Relaxed surfaces of NbTi2C3 (P-3m1)

Miller indices refer to the conventional cell with roughly a = 3.1 Å, c = 7.6 Å. A slab's termination, or an adsorbate's site, needn't be the most stable one. Unless it was free, the lattice is the bulk crystal's, which may come from another functional.

A (01-12) slab (15 C, 5 Nb and 10 Ti atoms), relaxed in r2SCAN:
30
Lattice="3.103 0 0 0 9.2861 0 0 0 23.5907" pbc="T T F"
C 1.551 1.579 7.378
C 1.551 4.663 7.424
C 1.551 7.715 7.401
Ti 0 3.145 7.519
Ti 0 6.181 7.545
Nb 0 9.271 7.516
Nb 1.551 1.577 9.646
C 0 3.142 9.563
Ti 1.551 4.676 9.637
C 0 6.21 9.6
C 0 9.261 9.577
Ti 1.551 7.713 9.664
C 1.551 1.519 11.819
Nb 0 3.111 11.795
C 1.551 4.702 11.771
Ti 0 6.227 11.796
C 1.551 7.754 11.795
Ti 0 9.281 11.795
Nb 1.551 4.644 13.945
Ti 1.551 7.795 13.927
C 0 0.011 13.991
Ti 1.551 1.545 13.954
C 0 3.079 14.027
C 0 6.246 14.014
Ti 0 0.04 16.045
Ti 0 3.077 16.072
Nb 0 6.236 16.075
C 1.551 1.559 16.167
C 1.551 4.643 16.213
C 1.551 7.793 16.19
